Relaxed structures: I-42m Cu2CdGeSe4(001) on Pm-3m ScF3(100)

1 cell of Cu2CdGeSe4(001) on 2 of ScF3(100), with [100] along [011]; the film is strained by −0.9% and −0.9% in the plane and +1.3% along its normal. The learned potential PET-MAD placed the film on the substrate, for up to three pairs of terminations. DFT then relaxed up to 6 Å on each side of the interface, with the rest of the substrate held and the rest of the film rigid, and the same atoms of each slab alone.

The interface (4 Cd, 8 Cu, 30 F, 4 Ge, 10 Sc and 16 Se atoms), relaxed in r2SCAN+rVV10:
72
Lattice="4.0316 4.0316 0 -4.0316 4.0316 0 0 0 56" pbc="T T F"
F 0.011 0.033 7.347
Sc 4.031 4.031 9.176
F 0.006 2.064 9.278
F -1.969 4.018 9.279
F 1.966 4.043 9.259
F -0.019 5.997 9.252
Sc -0.001 4.03 9.477
F 0.004 4.041 11.4
F 4.026 4.034 11.371
Sc 0 0 13.392
F 0 2.016 13.392
F -2.016 4.032 13.392
Sc 0 4.032 13.392
F 2.016 4.032 13.392
F 0 6.047 13.392
F 0 0 15.408
F 0 4.032 15.408
Sc 0 0 17.424
F 0 2.016 17.424
F -2.016 4.032 17.424
Sc 0 4.032 17.424
F 2.016 4.032 17.424
F 0 6.047 17.424
F 0 0 19.44
F 0 4.032 19.44
Sc 0 0 21.455
F 0 2.016 21.455
F -2.016 4.032 21.455
Sc 0 4.032 21.455
F 2.016 4.032 21.455
F 0 6.047 21.455
F -0.032 0.071 23.481
F 0.006 3.956 23.454
F -0.091 6.041 25.349
F -2.064 3.919 25.403
Sc -0.019 8.015 25.438
Sc -0.03 3.996 25.513
F 2.018 4.064 25.481
F 0.043 1.94 25.674
F -0.086 4.243 27.381
Cu 1.783 4.851 28.561
Se 2.097 2.62 28.714
Se -2.419 3.061 28.718
Cd -0.16 2.806 30.13
Ge -0.167 6.824 30.286
Se -0.186 0.662 31.746
Se -0.159 4.939 31.757
Cu -2.195 4.813 33.023
Cu 1.848 4.811 33.043
Se -2.032 2.798 34.31
Se 1.691 2.797 34.313
Ge -0.171 2.794 35.823
Cd -0.169 6.823 35.821
Se -0.175 0.929 37.333
Se -0.172 4.655 37.334
Cu -2.189 4.811 38.618
Cu 1.842 4.814 38.62
Se -2.34 2.797 39.904
Se 2 2.797 39.901
Cd -0.169 2.792 41.413
Ge -0.171 6.825 41.415
Se -0.172 0.624 42.925
Se -0.175 4.961 42.924
Cu -2.19 4.814 44.211
Cu 1.842 4.811 44.209
Se -2.047 2.805 45.477
Se 1.703 2.79 45.48
Ge -0.173 2.795 46.979
Cd -0.17 6.826 47.06
Se -0.379 0.981 48.524
Se 0.033 4.608 48.52
Cu -2.189 4.807 48.584

The strained slab of I-42m Cu2CdGeSe4(001) alone (4 Cd, 8 Cu, 4 Ge and 16 Se atoms), relaxed in r2SCAN+rVV10:
32
Lattice="4.0316 4.0316 0 -4.0316 4.0316 0 0 0 33.6" pbc="T T F"
Cu 1.827 4.788 6.806
Se 2.026 2.564 6.885
Se -2.407 2.98 6.885
Cd -0.191 2.768 8.368
Ge -0.19 6.801 8.441
Se -0.202 0.612 9.939
Se -0.182 4.925 9.938
Cu -2.208 4.785 11.206
Cu 1.823 4.783 11.221
Se -2.055 2.768 12.492
Se 1.669 2.768 12.495
Ge -0.194 2.764 14.005
Cd -0.192 6.794 14.003
Se -0.197 0.9 15.515
Se -0.194 4.626 15.516
Cu -2.212 4.782 16.8
Cu 1.819 4.784 16.802
Se -2.363 2.768 18.086
Se 1.977 2.768 18.083
Cd -0.192 2.762 19.595
Ge -0.194 6.796 19.597
Se -0.194 0.595 21.107
Se -0.197 4.932 21.106
Cu -2.212 4.784 22.393
Cu 1.82 4.782 22.391
Se -2.069 2.775 23.659
Se 1.681 2.761 23.663
Ge -0.195 2.765 25.161
Cd -0.193 6.797 25.242
Se -0.402 0.952 26.706
Se 0.01 4.579 26.702
Cu -2.211 4.778 26.766
